Relaxed structures from a DFT study of interstitial H near the interface of Si3N4 on the polar faces of Al0.25Ga0.75N

They can include metastable forms and reference structures, such as a clean host or a free molecule. Learned potentials proposed many of the starting structures, and made any amorphous part.

A periodic cell (Al20Ga55H22N146Si50, charge -1), relaxed in r2SCAN:
293
Lattice="11.4786 0 0 -0.4415 11.4701 0 -0.3003 -0.2072 23.7841" pbc="T T T"
H 7.292 10.306 0.008
N 10.199 1.199 0.466
N 0.04 6.63 0.539
N 9.171 4.406 0.675
N 6.992 1.977 0.763
N 3.832 2.715 0.832
N 0.749 3.522 0.837
N 6.092 5.023 0.764
N 2.133 8.892 0.82
N 10.568 9.677 0.803
N 4.304 11.08 0.771
N 1.641 0.412 0.925
N 3.108 5.8 0.924
N 8.306 7.366 0.912
N 5.247 8.037 0.893
N 7.474 10.419 0.993
Ga 8.74 2.495 1.24
Al 0.411 1.674 1.343
Ga 10.142 7.855 1.326
Al 9.256 10.963 1.302
Ga 6.541 0.275 1.412
Ga 3.363 0.892 1.431
Ga 5.692 3.183 1.393
Ga 10.949 4.868 1.397
Ga 7.836 5.568 1.443
Al 4.766 6.265 1.444
Ga 1.799 7.043 1.36
Al 0.848 10.183 1.395
Ga 2.583 4.097 1.454
Ga 6.989 8.629 1.529
Ga 3.908 9.326 1.482
N 8.798 2.505 3.238
N 9.24 10.928 3.213
N 0.37 1.747 3.252
N 5.673 3.311 3.346
N 10.972 4.833 3.301
N 10.113 7.83 3.278
N 0.877 10.066 3.302
N 6.539 0.198 3.354
N 3.506 0.947 3.369
N 2.588 4.049 3.396
N 7.832 5.534 3.358
N 4.835 6.319 3.361
N 1.751 7.1 3.35
N 6.957 8.605 3.432
N 3.913 9.312 3.402
Ga 1.699 0.439 3.904
Ga 10.11 1.233 3.929
Ga 7.008 2.002 3.931
Ga 9.211 4.274 3.948
Al 3.056 5.819 3.924
Ga 10.562 9.64 3.915
Ga 3.916 2.744 3.986
Ga 0.817 3.506 3.96
Al 6.097 5.045 3.972
Ga -0.015 6.594 3.975
Ga 8.337 7.331 3.962
Al 5.229 8.07 4.007
Al 2.156 8.843 3.978
Ga 7.467 10.425 3.958
Ga 4.358 11.134 4.028
N 3.022 5.829 5.842
N 1.72 0.455 5.861
N 10.117 1.215 5.87
N 7.006 1.942 5.892
N 3.917 2.737 5.923
N 0.796 3.527 5.907
N 9.27 4.282 5.889
N 6.123 5.026 5.853
N 0 6.53 5.915
N 8.341 7.337 5.886
N 5.212 8.117 5.883
N 2.196 8.83 5.87
N 10.559 9.63 5.857
N 7.44 10.442 5.899
N 4.392 11.115 5.974
Al 6.572 0.197 6.536
Ga 8.781 2.478 6.517
Ga 5.691 3.241 6.541
Ga 2.589 4.036 6.521
Al 11.001 4.778 6.515
Ga 7.893 5.536 6.498
Ga 4.797 6.309 6.519
Al 1.744 7.081 6.482
Ga 10.128 7.835 6.484
Ga 6.999 8.634 6.504
Al 3.917 9.353 6.525
Ga 0.871 10.135 6.507
Ga 9.23 10.904 6.527
Ga 3.477 0.948 6.563
Ga 0.404 1.717 6.551
N 6.574 0.2 8.431
N 8.781 2.473 8.447
N 11.011 4.754 8.406
N 7.85 5.519 8.431
N 1.752 7.082 8.37
N 10.12 7.832 8.399
N 6.977 8.614 8.44
N 3.956 9.318 8.412
N 0.917 10.188 8.447
N 3.461 0.988 8.522
N 0.45 1.675 8.506
N 5.657 3.267 8.496
N 2.638 3.993 8.475
N 4.855 6.306 8.474
N 9.253 10.89 8.456
Ga 9.222 4.268 9.045
Ga -0.011 6.564 9.004
Ga 8.333 7.336 8.99
Al 5.257 8.085 9.035
Ga 10.118 1.2 9.14
Ga 7.014 1.974 9.115
Al 3.924 2.743 9.102
Ga 0.865 3.485 9.124
Al 6.129 5.016 9.051
Ga 3.046 5.802 9.087
Ga 2.179 8.852 9.114
Ga 10.623 9.626 9.052
Ga 7.484 10.403 9.127
Ga 4.357 11.123 9.081
Al 1.75 0.435 9.151
N 6.147 4.999 10.944
N 0.026 6.563 10.937
N 8.361 7.353 10.91
N 5.247 8.084 10.921
N 10.731 9.552 10.935
N 10.118 1.3 11.045
N 3.923 2.757 11.002
N 9.209 4.277 10.978
N 2.996 5.83 11.034
N 4.311 11.05 11.026
N 1.727 0.445 11.082
N 7.063 1.973 11.084
N 0.857 3.476 11.11
N 2.227 8.794 11.083
N 7.502 10.414 11.061
Ga 10.144 7.849 11.448
Ga 10.994 4.809 11.516
Ga 6.552 0.142 11.646
Al 8.824 2.516 11.636
Ga 5.693 3.224 11.63
Ga 7.882 5.601 11.562
Ga 4.811 6.279 11.551
Ga 7.031 8.632 11.554
Al 3.96 9.268 11.601
Ga 3.511 0.956 11.687
Al 0.372 1.684 11.66
Al 1.701 7.065 11.659
Ga 2.616 4.046 11.771
Ga 0.907 10.106 11.834
Ga 9.458 10.877 11.948
H 0.345 1.695 13.245
H 3.806 1.199 13.319
N 6.954 8.292 13.45
N 6.035 0.051 13.464
N 8.887 2.974 13.454
N 10.788 5.229 13.454
N 8.115 5.821 13.488
N 4.989 6.135 13.459
N 1.413 7.164 13.55
N 10.014 7.855 13.475
N 4.055 8.721 13.57
N 5.514 3.201 13.682
N 2.917 4.297 13.659
H 10.183 8.856 13.676
N 1.552 9.833 13.849
H -0.03 4.556 13.897
H 4.271 9.663 13.944
H 6.484 3.398 13.951
Si 9.138 4.587 13.953
Si 8.328 7.435 14.017
Si 5.465 7.642 14.047
N 8.849 0.183 14.133
Si -0.15 6.801 14.138
Si 4.525 4.679 14.197
H 0.399 2.692 14.285
Si 2.388 8.379 14.329
Si 5.419 1.384 14.419
H 9.212 11.091 14.393
Si 6.836 11.32 14.617
Si 8.694 1.812 14.719
N 0.513 3.426 15.013
Si 2.144 3.908 15.117
Si 0.849 10.63 15.114
N 7.042 1.531 15.237
N 1.441 0.834 15.401
N 9.199 4.384 15.626
N 10.631 10.64 15.578
N 3.333 2.73 15.706
N 8.461 7.93 15.7
N 4.538 0.43 15.8
N 5.674 7.663 15.767
N 6.471 10.201 15.823
N 10.025 1.902 15.884
N 4.676 4.832 15.94
N -0.392 6.824 15.875
N 2.792 8.057 16.021
Si 10.601 3.496 16.057
Si -0.188 0.817 16.156
Si 2.944 1.179 16.17
H 9.042 5.176 16.233
N 1.928 5.272 16.247
Si 6.999 8.637 16.295
Si 4.5 3.341 16.839
Si 9.789 7.623 16.76
Si 4.353 7.935 16.765
N 1.276 10.056 16.771
Si 5.175 10.872 16.808
H 6.332 2.038 16.891
Si 3.424 5.401 17.05
Si 0.489 5.77 17.024
Si -0.369 10.219 17.186
N 4.212 9.562 17.445
N 11.062 4.247 17.495
Si 2.482 9.17 17.467
N 5.64 2.354 17.593
H 6.79 6.059 17.692
N 2.521 1.381 17.814
N 10.297 8.93 17.82
N -0.175 0.327 17.894
N 9.375 6.462 17.939
N 6.822 0.129 18.047
N 4.037 6.701 17.959
N 7.077 8.777 18.013
N 3.458 4.016 18.055
H 1.924 0.668 18.204
H 8.759 2.155 18.476
N 0.589 6.762 18.456
Si 7.907 6.008 18.648
Si 7.346 10.373 18.74
Si 2.631 2.756 18.805
Si 10.047 3.901 18.928
Si 5.898 1.289 19.009
N 9.62 2.223 19.016
N 8.336 4.445 19.194
Si 10.545 6.53 19.228
N 2.075 8.857 19.208
Si 10.334 0.696 19.3
N 8.949 10.681 19.384
Si 10.087 9.311 19.518
Si 6.48 8.135 19.574
Si 4.253 6.286 19.678
N 4.949 -0.044 19.814
N 1.254 3.044 19.835
Si 1.584 7.279 19.813
N 3.761 2.331 20.005
N 5.404 4.915 20.02
N 10.902 5.003 19.951
N 2.543 5.87 20.142
N 7.478 6.872 20.104
N 4.873 7.93 20.131
N 6.371 2.491 20.23
N 9.88 7.781 20.182
N 6.612 9.763 20.175
Si 7.09 4.055 20.292
N 2.116 0.327 20.379
Si 1.099 4.669 20.48
N -0.053 9.897 20.483
Si 1.694 10.073 20.451
Si 4.87 3.385 20.613
Si 3.747 0.762 20.653
Si 4.758 9.75 20.657
Si 1.105 1.607 20.918
N 10.968 0.941 21.013
H -0.409 10.715 20.993
Si 8.673 7.382 21.328
N 0.687 7.379 21.43
H 0.147 8.245 21.391
N 3.118 9.882 21.539
Si 7.239 10.106 21.77
N 8.347 0.294 22.021
N 7.338 4.326 22.031
N 0.757 4.839 22.191
N 9.528 6.04 22.225
N 8.185 8.758 22.175
N 4.057 0.95 22.331
N 4.498 3.658 22.273
N 5.512 10.158 22.26
H 7.548 0.833 22.378
Si 9.792 1.262 22.382
N 1.656 2.307 22.399
N 10.098 3.044 22.378
H 5.469 6.145 22.396
Si -0.18 6.25 22.509
Si 8.947 4.41 22.688
Si 5.758 4.754 22.798
Si 4.034 10.836 22.809
Si 3.413 2.421 22.898
Si 0.36 3.358 22.901
H 1.911 8.664 23.583
H 10.215 9.445 23.563
H 7.948 7.309 23.685
H 4.976 7.884 23.656

A periodic cell (Al20Ga55H22N146Si50, net moment 1 μB), relaxed in r2SCAN:
293
Lattice="11.4786 0 0 -0.4415 11.4701 0 -0.3003 -0.2072 23.7841" pbc="T T T"
H 7.271 10.325 0.018
N 10.194 1.202 0.476
N 0.039 6.633 0.539
N 9.171 4.409 0.681
N 6.988 1.983 0.78
N 3.829 2.718 0.834
N 0.747 3.524 0.839
N 6.087 5.029 0.765
N 2.124 8.902 0.835
N 10.56 9.684 0.816
N 4.302 11.083 0.777
N 1.634 0.42 0.942
N 3.1 5.808 0.94
N 8.301 7.374 0.916
N 5.241 8.045 0.905
N 7.466 10.427 1.003
Ga 8.739 2.5 1.242
Ga 10.138 7.861 1.327
Al 9.248 10.971 1.311
Ga 6.534 0.282 1.422
Ga 3.357 0.897 1.436
Al 0.403 1.681 1.353
Ga 5.686 3.191 1.396
Ga 10.948 4.875 1.398
Ga 7.832 5.575 1.442
Al 4.762 6.273 1.446
Ga 1.79 7.052 1.369
Al 0.838 10.191 1.408
Ga 2.577 4.101 1.454
Ga 6.984 8.636 1.538
Ga 3.9 9.333 1.492
N 9.227 10.942 3.228
N 0.357 1.759 3.269
N 8.789 2.518 3.25
N 10.963 4.849 3.309
N 10.102 7.846 3.287
N 0.861 10.08 3.319
N 6.527 0.211 3.369
N 3.49 0.958 3.382
N 5.662 3.325 3.354
N 2.575 4.061 3.402
N 7.824 5.551 3.365
N 4.824 6.333 3.368
N 1.736 7.117 3.365
N 6.946 8.618 3.446
N 3.897 9.324 3.417
Ga 1.683 0.449 3.917
Ga 10.097 1.246 3.939
Ga 6.997 2.017 3.93
Ga 9.2 4.29 3.948
Al 3.042 5.834 3.921
Ga 10.547 9.653 3.925
Ga 3.903 2.758 3.985
Ga 0.804 3.522 3.963
Al 6.086 5.061 3.971
Ga -0.032 6.613 3.985
Ga 8.33 7.347 3.971
Al 5.216 8.083 4.011
Al 2.137 8.86 3.992
Ga 7.455 10.438 3.965
Ga 4.344 11.147 4.032
N 3 5.851 5.846
N 1.695 0.466 5.889
N 10.099 1.233 5.892
N 6.989 1.962 5.902
N 3.898 2.756 5.926
N 0.776 3.55 5.919
N 9.252 4.304 5.898
N 6.106 5.048 5.856
N -0.028 6.563 5.935
N 8.333 7.364 5.907
N 5.192 8.136 5.891
N 2.166 8.857 5.893
N 10.537 9.656 5.876
N 7.423 10.46 5.917
N 4.371 11.134 5.984
Al 6.55 0.217 6.532
Ga 8.763 2.503 6.513
Ga 5.671 3.264 6.533
Ga 2.573 4.059 6.517
Al 10.982 4.809 6.516
Ga 7.874 5.562 6.495
Ga 4.776 6.326 6.517
Al 1.722 7.102 6.49
Ga 10.112 7.875 6.522
Ga 6.978 8.649 6.504
Al 3.893 9.371 6.525
Ga 0.834 10.149 6.544
Ga 9.212 10.921 6.538
Ga 3.457 0.969 6.56
Ga 0.387 1.743 6.555
N 6.543 0.22 8.437
N 10.99 4.799 8.411
N 7.828 5.556 8.43
N 1.728 7.106 8.38
N 6.948 8.634 8.449
N 3.922 9.336 8.415
N 3.429 1.008 8.522
N 0.422 1.709 8.531
N 8.762 2.505 8.457
N 5.636 3.289 8.491
N 2.619 4.017 8.478
N 4.831 6.324 8.476
N 10.104 7.907 8.458
N 0.85 10.199 8.513
N 9.216 10.921 8.488
Ga 9.201 4.316 9.03
Ga -0.037 6.61 9.023
Ga 8.315 7.363 9.012
Al 5.224 8.1 9.033
Ga 10.091 1.238 9.11
Ga 6.984 2.002 9.095
Al 3.903 2.764 9.1
Ga 0.847 3.535 9.111
Al 6.109 5.039 9.05
Ga 3.024 5.826 9.09
Ga 2.152 8.869 9.123
Ga 7.437 10.415 9.093
Ga 4.315 11.14 9.066
Al 1.727 0.458 9.16
Ga 10.562 9.687 9.171
N 6.129 5.008 10.944
N -0.014 6.646 10.945
N 8.339 7.382 10.921
N 5.211 8.101 10.92
N 3.907 2.776 11
N 9.196 4.316 10.954
N 2.968 5.857 11.037
N 4.271 11.059 11.007
N 1.699 0.474 11.083
N 10.086 1.308 11.064
N 7.046 1.987 11.067
N 0.827 3.524 11.115
N 2.17 8.828 11.091
N 7.453 10.422 11.057
N 10.558 9.73 11.161
Ga 10.965 4.88 11.525
Ga 6.478 0.17 11.596
Al 0.377 1.741 11.58
Al 8.792 2.582 11.585
Ga 5.674 3.237 11.631
Ga 7.859 5.625 11.584
Ga 4.787 6.284 11.557
Ga 10.096 7.898 11.593
Ga 6.987 8.607 11.566
Al 3.922 9.279 11.613
Ga 3.487 0.979 11.704
Al 1.669 7.087 11.678
Ga 2.612 4.073 11.78
Ga 9.177 11.018 11.777
Ga 0.905 10.141 11.896
H 0.025 0.213 13.095
H 0.2 1.107 13.222
H 3.735 1.139 13.29
N 6.08 0.011 13.424
N 8.947 2.942 13.394
N 10.79 5.207 13.452
N 8.073 5.774 13.5
N 5.007 6.114 13.455
N 9.99 7.824 13.491
N 6.978 8.286 13.453
N 1.393 7.152 13.552
N 4.058 8.693 13.563
N 5.566 3.149 13.723
N 2.949 4.282 13.656
N 8.994 0.007 13.83
N 1.587 9.827 13.838
H 6.538 3.393 13.949
H -0.017 4.543 13.868
Si 9.146 4.569 13.936
Si 8.394 7.422 14.007
Si 5.488 7.622 14.046
H 4.257 9.628 13.959
Si -0.216 6.849 14.116
Si 4.552 4.661 14.21
H 0.444 2.661 14.287
Si 2.385 8.341 14.326
Si 5.574 1.345 14.443
H 9.289 10.972 14.374
Si 6.934 11.192 14.496
Si 8.813 1.725 14.582
N 0.544 3.394 14.996
Si 2.169 3.902 15.116
Si 0.874 10.597 15.114
N 7.23 1.397 15.154
N 1.495 0.808 15.369
N 9.197 4.322 15.604
N 10.652 10.635 15.561
N 3.356 2.733 15.704
N 8.462 7.865 15.716
N 4.636 0.458 15.772
N 10.086 1.835 15.772
N 5.684 7.653 15.76
N 6.57 10.178 15.794
N 4.699 4.832 15.944
N -0.389 6.796 15.87
Si 10.609 3.457 16.028
N 2.801 8.04 16.017
Si 3 1.173 16.14
Si -0.123 0.797 16.157
H 9.039 5.115 16.212
N 1.942 5.252 16.245
Si 7.029 8.591 16.298
Si 4.526 3.339 16.837
Si 9.8 7.588 16.754
Si 4.367 7.925 16.755
N 1.283 10.033 16.761
Si 5.252 10.863 16.783
H 6.41 2.062 16.924
Si 0.493 5.753 17.005
Si 3.436 5.393 17.054
Si -0.366 10.194 17.174
N 4.238 9.572 17.395
N 11.069 4.206 17.469
Si 2.503 9.163 17.457
N 5.684 2.363 17.582
H 6.805 6.045 17.693
N 2.576 1.352 17.788
N 10.299 8.911 17.81
N -0.152 0.315 17.88
N 9.393 6.433 17.943
N 6.845 0.121 18.035
N 4.051 6.696 17.957
N 7.079 8.767 18.012
N 3.481 4.002 18.052
H 2.028 0.613 18.201
N 0.601 6.742 18.445
H 8.732 2.137 18.522
Si 7.922 5.99 18.649
Si 7.363 10.359 18.74
Si 2.658 2.731 18.793
Si 10.055 3.884 18.909
Si 5.907 1.277 19.011
N 9.634 2.204 18.986
N 8.348 4.426 19.196
Si 10.561 6.51 19.227
N 2.099 8.846 19.195
Si 10.351 0.682 19.29
N 8.969 10.668 19.371
Si 10.102 9.293 19.509
Si 6.494 8.123 19.576
Si 4.268 6.276 19.679
N 4.97 -0.063 19.813
N 1.285 3.025 19.825
Si 1.599 7.265 19.798
N 10.921 4.975 19.934
N 3.799 2.303 19.981
N 5.418 4.902 20.019
N 2.558 5.856 20.133
N 7.492 6.86 20.104
N 4.886 7.922 20.13
N 6.391 2.477 20.232
N 9.895 7.765 20.179
N 6.631 9.753 20.178
Si 7.103 4.044 20.295
N 2.133 0.317 20.368
Si 1.71 10.061 20.441
Si 1.117 4.652 20.471
N -0.036 9.886 20.464
Si 4.886 3.37 20.611
Si 3.765 0.743 20.653
Si 4.774 9.736 20.661
Si 1.119 1.595 20.912
N 10.979 0.933 21.006
H -0.394 10.7 20.98
Si 8.687 7.37 21.327
N 0.701 7.367 21.419
H 0.161 8.232 21.379
N 3.131 9.877 21.536
Si 7.254 10.093 21.775
N 8.361 0.282 22.019
N 7.342 4.321 22.035
N 0.768 4.828 22.185
N 9.541 6.028 22.22
N 8.2 8.745 22.178
N 4.065 0.943 22.332
N 4.501 3.649 22.268
N 5.524 10.148 22.265
H 7.557 0.826 22.356
Si 9.8 1.257 22.379
N 1.661 2.296 22.398
N 10.102 3.036 22.38
H 5.467 6.143 22.392
Si -0.167 6.242 22.503
Si 8.952 4.404 22.69
Si 5.759 4.752 22.796
Si 4.044 10.829 22.812
Si 3.417 2.415 22.898
Si 0.364 3.35 22.899
H 1.9 8.675 23.597
H 10.208 9.454 23.575
H 7.943 7.326 23.689
H 4.97 7.898 23.668

A periodic cell (Al20Ga55H22N146Si50, charge +1), relaxed in r2SCAN:
293
Lattice="11.4786 0 0 -0.4415 11.4701 0 -0.3003 -0.2072 23.7841" pbc="T T T"
H 7.272 10.314 0.018
N 10.196 1.201 0.471
N 0.041 6.633 0.54
N 9.173 4.41 0.681
N 6.988 1.981 0.777
N 3.831 2.716 0.836
N 0.748 3.523 0.839
N 6.089 5.028 0.77
N 2.125 8.899 0.839
N 10.561 9.681 0.818
N 4.302 11.08 0.775
N 1.635 0.417 0.938
N 3.1 5.806 0.941
N 8.303 7.371 0.919
N 5.243 8.043 0.909
N 7.467 10.422 1.002
Ga 8.737 2.5 1.244
Ga 10.138 7.859 1.333
Al 9.248 10.967 1.312
Ga 6.537 0.279 1.422
Ga 3.357 0.894 1.438
Al 0.405 1.679 1.353
Ga 5.688 3.188 1.399
Ga 10.95 4.873 1.402
Ga 7.834 5.573 1.449
Ga 1.792 7.05 1.375
Al 0.839 10.189 1.41
Ga 2.579 4.099 1.457
Al 4.762 6.27 1.451
Ga 6.986 8.632 1.544
Ga 3.901 9.33 1.494
N 9.226 10.937 3.229
N 0.357 1.754 3.268
N 8.789 2.514 3.25
N 10.963 4.845 3.313
N 10.101 7.841 3.293
N 0.859 10.076 3.321
N 6.527 0.206 3.368
N 3.489 0.953 3.382
N 5.662 3.32 3.356
N 2.575 4.056 3.403
N 7.825 5.547 3.371
N 4.823 6.328 3.372
N 1.734 7.111 3.372
N 3.896 9.319 3.419
N 6.948 8.612 3.451
Ga 1.683 0.444 3.917
Ga 10.096 1.241 3.938
Ga 6.996 2.012 3.93
Al 3.041 5.828 3.923
Ga 10.546 9.649 3.927
Ga 3.902 2.753 3.984
Ga 0.804 3.516 3.963
Ga 9.201 4.285 3.951
Al 6.086 5.055 3.973
Ga -0.034 6.609 3.991
Ga 8.332 7.342 3.978
Al 5.215 8.077 4.012
Al 2.136 8.856 3.993
Ga 7.454 10.434 3.966
Ga 4.344 11.143 4.03
N 2.998 5.841 5.85
N 1.692 0.458 5.891
N 10.095 1.225 5.891
N 6.987 1.955 5.902
N 3.896 2.748 5.927
N 0.774 3.542 5.919
N 9.251 4.296 5.903
N 6.106 5.04 5.86
N -0.033 6.557 5.946
N 8.335 7.358 5.918
N 5.191 8.127 5.894
N 2.163 8.85 5.897
N 10.533 9.649 5.882
N 7.421 10.454 5.92
N 4.369 11.127 5.983
Al 6.547 0.211 6.529
Ga 8.76 2.494 6.511
Ga 5.669 3.255 6.531
Ga 2.57 4.047 6.517
Al 10.982 4.798 6.518
Ga 7.872 5.553 6.493
Ga 4.774 6.317 6.513
Al 1.722 7.092 6.486
Ga 10.113 7.873 6.531
Ga 6.975 8.644 6.502
Al 3.893 9.365 6.519
Ga 0.829 10.143 6.542
Ga 9.208 10.915 6.538
Ga 3.454 0.961 6.556
Ga 0.382 1.735 6.551
N 6.537 0.212 8.435
N 10.992 4.785 8.419
N 7.826 5.548 8.435
N 1.728 7.09 8.38
N 3.922 9.326 8.412
N 3.423 0.998 8.52
N 0.414 1.697 8.523
N 8.758 2.495 8.457
N 5.632 3.278 8.493
N 2.613 4.001 8.482
N 4.829 6.311 8.477
N 10.106 7.909 8.486
N 6.945 8.625 8.452
N 0.842 10.186 8.522
N 9.209 10.913 8.493
Ga 9.198 4.302 9.02
Al 6.104 5.025 9.045
Ga -0.034 6.594 9.008
Ga 8.307 7.355 8.999
Al 5.221 8.087 9.022
Ga 10.087 1.229 9.116
Ga 6.981 1.992 9.093
Al 3.9 2.75 9.098
Ga 0.845 3.507 9.121
Ga 3.025 5.806 9.082
Ga 2.155 8.854 9.096
Ga 7.428 10.411 9.092
Ga 4.311 11.134 9.061
Al 1.717 0.453 9.15
Ga 10.551 9.704 9.184
N 6.128 4.995 10.947
N -0.014 6.63 10.95
N 8.34 7.372 10.925
N 5.21 8.081 10.914
N 3.903 2.758 11.002
N 9.196 4.307 10.951
N 2.967 5.834 11.035
N 4.26 11.048 11.002
N 1.679 0.449 11.07
N 10.073 1.289 11.058
N 7.041 1.977 11.069
N 0.823 3.488 11.131
N 2.179 8.799 11.074
N 7.428 10.41 11.054
N 10.543 9.748 11.237
Ga 10.971 4.846 11.501
Ga 10.101 7.889 11.494
Ga 6.977 8.602 11.545
Ga 6.46 0.166 11.605
Al 0.352 1.698 11.646
Al 8.791 2.566 11.58
Ga 5.668 3.217 11.629
Ga 7.86 5.604 11.555
Ga 4.784 6.268 11.551
Al 3.929 9.271 11.587
Ga 3.465 0.961 11.709
Al 1.681 7.064 11.658
Ga 2.61 4.047 11.777
Ga 0.943 10.124 11.811
Ga 9.1 11.054 11.849
H 0.262 1.503 13.231
H 3.6 1.093 13.281
N 6.061 0.008 13.435
N 8.981 2.939 13.385
N 10.799 5.211 13.446
N 6.966 8.277 13.443
N 8.124 5.78 13.479
N 5.012 6.111 13.454
N 1.413 7.141 13.548
N 10.009 7.826 13.5
N 4.053 8.703 13.553
N 5.577 3.141 13.738
N 2.95 4.285 13.656
N 9.008 0.003 13.762
H 10.212 8.785 13.786
N 1.542 9.805 13.801
H 6.55 3.395 13.948
H -0.01 4.532 13.859
Si 9.157 4.545 13.937
H 4.27 9.644 13.93
Si 8.319 7.386 14.026
Si 5.469 7.623 14.042
Si -0.138 6.763 14.148
Si 4.554 4.656 14.213
H 0.44 2.659 14.277
Si 2.398 8.344 14.315
Si 6.992 11.187 14.442
Si 5.661 1.35 14.472
Si 8.881 1.644 14.509
N 0.547 3.393 14.994
H 9.823 10.662 14.958
N 7.294 1.387 15.147
Si 2.173 3.905 15.117
Si 0.954 10.617 15.097
N 1.545 0.801 15.403
N 10.689 10.664 15.532
N 9.202 4.331 15.604
N 3.365 2.756 15.715
N 8.479 7.893 15.696
N 4.673 0.485 15.78
N 10.115 1.825 15.766
N 5.691 7.663 15.753
N 6.593 10.191 15.771
N 4.706 4.852 15.944
N -0.383 6.792 15.871
Si 10.606 3.456 16.023
N 2.804 8.055 16.003
Si -0.045 0.881 16.185
Si 3.059 1.195 16.157
H 9.053 5.122 16.215
N 1.943 5.262 16.242
Si 7.027 8.616 16.293
N 1.257 10.01 16.728
Si 4.543 3.364 16.845
Si 9.798 7.575 16.761
Si 4.373 7.938 16.752
Si 5.282 10.878 16.77
H 6.438 2.093 16.931
Si 0.5 5.739 17.024
Si 3.439 5.407 17.052
Si -0.361 10.202 17.204
Si 2.505 9.17 17.448
N 4.236 9.592 17.371
N 11.07 4.205 17.466
N 5.703 2.386 17.583
H 6.807 6.044 17.686
N 2.597 1.367 17.792
N 10.274 8.924 17.787
N -0.135 0.32 17.867
N 9.39 6.429 17.94
N 6.853 0.131 18.029
N 4.047 6.715 17.951
N 7.083 8.776 18.004
N 3.488 4.021 18.055
H 2.119 0.605 18.247
N 0.594 6.756 18.44
H 8.761 2.13 18.462
Si 7.915 5.987 18.652
Si 7.365 10.37 18.736
Si 2.673 2.749 18.8
Si 10.055 3.885 18.913
Si 5.913 1.288 19.011
N 9.642 2.203 18.965
N 8.352 4.428 19.198
Si 10.561 6.508 19.233
N 2.093 8.86 19.177
Si 10.355 0.692 19.299
N 8.977 10.678 19.353
Si 10.092 9.298 19.513
Si 6.498 8.132 19.574
Si 4.272 6.283 19.677
N 4.974 -0.056 19.804
N 1.294 3.035 19.822
Si 1.598 7.275 19.797
N 10.927 4.977 19.931
N 3.811 2.31 19.98
N 5.421 4.909 20.015
N 2.558 5.868 20.125
N 7.493 6.866 20.098
N 4.889 7.932 20.12
N 6.398 2.481 20.235
N 9.891 7.769 20.169
N 6.639 9.76 20.172
Si 7.11 4.045 20.302
N 2.138 0.326 20.357
N -0.035 9.897 20.441
Si 1.716 10.071 20.436
Si 1.123 4.658 20.477
Si 4.892 3.378 20.617
Si 3.773 0.748 20.653
Si 4.777 9.745 20.656
Si 1.126 1.605 20.911
N 10.985 0.942 20.996
H -0.392 10.711 20.959
Si 8.688 7.373 21.329
N 0.698 7.375 21.411
H 0.155 8.237 21.374
N 3.132 9.882 21.524
Si 7.255 10.101 21.775
N 8.363 0.29 22.008
N 7.346 4.328 22.037
N 0.771 4.834 22.185
N 9.545 6.033 22.215
N 8.207 8.755 22.169
H 7.558 0.837 22.336
N 4.067 0.945 22.33
N 4.505 3.653 22.271
N 5.525 10.153 22.257
Si 9.8 1.262 22.386
N 1.666 2.302 22.395
N 10.105 3.04 22.376
H 5.468 6.144 22.395
Si -0.165 6.247 22.509
Si 8.955 4.407 22.694
Si 5.761 4.756 22.804
Si 4.045 10.832 22.814
Si 3.421 2.417 22.902
Si 0.367 3.354 22.901
H 1.9 8.671 23.601
H 10.209 9.45 23.578
H 7.944 7.317 23.692
H 4.973 7.892 23.672
